Relaxed structures from a DFT study of these cases:
- bulk polar (Pca21) Hf0.5Zr0.5O2; ordered alloy, at -1% biaxial strain in its (001) plane
- bulk bcc W; stress-free
- a shorted capacitor of polar (Pca21) Hf0.5Zr0.5O2 (001) between W(110) electrodes; 8 cation planes thick, ordered alloy, at -1% biaxial strain, bcc W strained to fit the film, abrupt single-domain model

They can include metastable forms, forms that only their symmetry keeps from distorting, and reference structures, such as a clean host or a free molecule. Many lattices were held, and may come from another functional. Learned potentials proposed many of the starting structures, and made any amorphous part.

A periodic stack of film and electrode (24 Hf, 96 O, 55 W and 24 Zr atoms), relaxed in r2SCAN+rVV10 with its third lattice vector free:
199
Lattice="5.1929 0 0 0.0045 14.9542 0 -0.3514 -6.378 32.0089" pbc="T T T"
Hf 5.055 14.903 0.062
O 3.345 0.911 0.631
O 3.337 5.904 0.65
O 0.746 11.542 0.573
O 0.807 1.529 0.819
O 0.743 6.523 0.752
O 3.4 10.901 0.767
O 3.962 3.489 1.145
O 1.393 13.88 1.114
O 1.351 3.984 1.165
O 3.954 8.471 1.18
O 1.336 8.986 1.179
O 3.996 13.508 1.198
Zr 2.731 -0.055 2.485
Hf 0.165 2.616 2.504
Zr 2.752 4.931 2.476
Hf 0.164 7.571 2.496
Zr 2.765 9.854 2.525
Hf 0.162 12.516 2.465
O 1.911 11.586 3.139
O 4.491 0.909 3.173
O 1.894 1.625 3.226
O 4.509 5.884 3.198
O 1.915 6.622 3.193
O 4.52 10.858 3.218
O 3.816 3.548 3.737
O 1.211 3.972 3.748
O 3.81 13.513 3.722
O 1.185 13.911 3.699
O 3.837 8.508 3.764
O 1.213 8.939 3.76
Hf 5.011 -0.086 5.014
Hf 5.01 4.897 5.041
Zr 2.425 12.549 5.022
Zr 2.417 2.594 5.057
Zr 2.418 7.562 5.065
Hf 5.02 9.872 5.054
O 3.268 0.87 5.692
O 0.657 1.614 5.729
O 3.262 5.846 5.712
O 0.654 6.599 5.731
O 3.258 10.83 5.688
O 0.664 11.584 5.711
O 1.348 -1.025 6.269
O 3.963 3.529 6.308
O 1.34 3.964 6.31
O 3.961 8.511 6.313
O 1.344 8.941 6.309
O 3.969 13.499 6.279
Zr 2.755 -0.071 7.573
Hf 0.165 2.601 7.589
Zr 2.761 4.903 7.602
Hf 0.16 7.579 7.593
Zr 2.758 9.892 7.592
Hf 0.165 12.573 7.564
O 1.921 1.652 8.234
O 1.923 6.634 8.231
O 4.525 10.86 8.245
O 1.921 11.623 8.217
O 4.518 0.891 8.253
O 4.52 5.87 8.271
O 3.831 -1.447 8.83
O 1.211 -1.013 8.828
O 1.218 8.951 8.85
O 3.837 3.529 8.862
O 1.219 3.968 8.867
O 3.833 8.519 8.851
Hf 5.011 -0.081 10.113
Zr 2.413 2.595 10.15
Hf 5.008 4.888 10.143
Zr 2.417 7.567 10.135
Hf 5.012 9.879 10.117
Zr 2.42 12.564 10.113
O 3.245 0.856 10.755
O 0.644 1.635 10.795
O 3.244 5.832 10.773
O 0.64 6.617 10.777
O 3.248 10.828 10.753
O 0.647 11.602 10.77
O 3.949 -1.452 11.381
O 1.337 -1.016 11.374
O 3.951 3.521 11.419
O 1.332 3.971 11.429
O 3.954 8.513 11.39
O 1.333 8.95 11.389
Hf 0.156 -2.383 12.633
Zr 2.753 -0.066 12.664
Hf 0.172 2.604 12.689
Zr 2.77 4.911 12.7
Hf 0.16 7.574 12.657
Zr 2.758 9.884 12.659
O 4.554 0.85 13.28
O 1.952 1.686 13.283
O 4.562 5.829 13.295
O 1.95 6.673 13.251
O 4.528 10.848 13.297
O 1.919 11.625 13.266
O 3.84 -1.471 13.938
O 1.223 -1.022 13.914
O 3.837 8.502 13.929
O 1.213 8.964 13.937
O 3.866 3.51 13.975
O 1.246 3.986 14.01
Zr 2.4 -2.449 15.175
Hf 5.002 -0.12 15.162
Zr 2.417 2.613 15.243
Hf 5.002 4.902 15.231
Zr 2.381 7.616 15.195
Hf 4.981 9.89 15.187
O 3.255 0.845 15.726
O 3.2 5.838 15.691
O 0.625 6.65 15.742
O 3.183 10.761 15.75
O 0.631 1.648 15.761
O 0.599 11.601 15.844
O 3.886 -1.424 16.53
O 1.318 -1.111 16.454
O 3.894 3.613 16.535
O 3.927 8.483 16.499
O 1.242 9.012 16.525
O 1.28 3.912 16.674
Hf 0.111 -2.339 17.712
Zr 2.668 -0.078 17.702
Hf 0.02 2.473 17.67
Zr 2.723 5.074 17.697
Hf 0.163 7.601 17.707
Zr 2.786 9.707 17.792
O 2.121 7.012 18.024
O 0.721 0.626 18.131
O 4.709 5.721 18.069
O 3.282 1.803 18.161
O 4.076 11.154 18.228
O 1.463 11.239 18.609
W 0.71 0.347 20.143
W 4.854 5.743 20.142
W 2.107 7.201 20.132
W 3.158 1.787 20.184
W 4.018 -3.707 20.28
W 1.31 -2.334 20.293
W 3.609 -0.996 20.318
W 4.41 8.525 20.317
W 1.526 9.882 20.313
W 2.556 4.451 20.449
W 0.26 3.107 20.452
W 0.223 -4.379 22.506
W 2.587 -3.031 22.516
W -0.224 -1.659 22.49
W 2.129 -0.29 22.474
W 4.487 1.044 22.504
W 1.648 2.373 22.523
W 4.002 3.779 22.535
W 1.167 5.179 22.526
W 3.526 6.504 22.5
W 0.691 7.827 22.475
W 3.04 9.202 22.495
W 4.002 -3.706 24.743
W 1.178 -2.347 24.719
W 3.535 -0.993 24.72
W 0.701 0.36 24.716
W 3.068 1.729 24.716
W 0.234 3.103 24.723
W 2.575 4.458 24.739
W -0.255 5.816 24.738
W 2.121 7.179 24.728
W 4.485 8.533 24.724
W 1.643 9.883 24.73
W 2.103 -0.328 26.931
W 4.49 1.048 26.912
W 1.644 2.398 26.93
W 0.231 -4.361 26.977
W 2.584 -3.028 26.968
W -0.257 -1.668 26.989
W 3.99 3.775 26.964
W 1.168 5.142 26.975
W 3.525 6.464 26.99
W 0.691 7.83 26.953
W 3.057 9.194 26.957
W 1.728 -5.113 29.036
W 3.024 1.629 29.037
W 0.278 3.121 29.042
W 3.502 -0.921 29.093
W 4.543 8.547 29.114
W 1.161 -2.261 29.214
W 0.619 0.357 29.219
W 2.6 4.36 29.235
W 4.865 5.669 29.244
W 2.083 7.039 29.207
W 4.001 -3.799 29.264
O 0.998 8.487 30.484
O 2.968 -2.291 30.59
O 3.791 7.236 30.592
O 0.308 1.916 30.744
O 0.22 -3.126 30.837
O 2.886 2.804 30.762
Zr 2.046 -3.814 31.936
Zr 2.021 1.188 31.947
Hf 4.63 3.468 31.931
Hf 4.656 -1.458 31.968
Zr 2.158 6.08 31.994
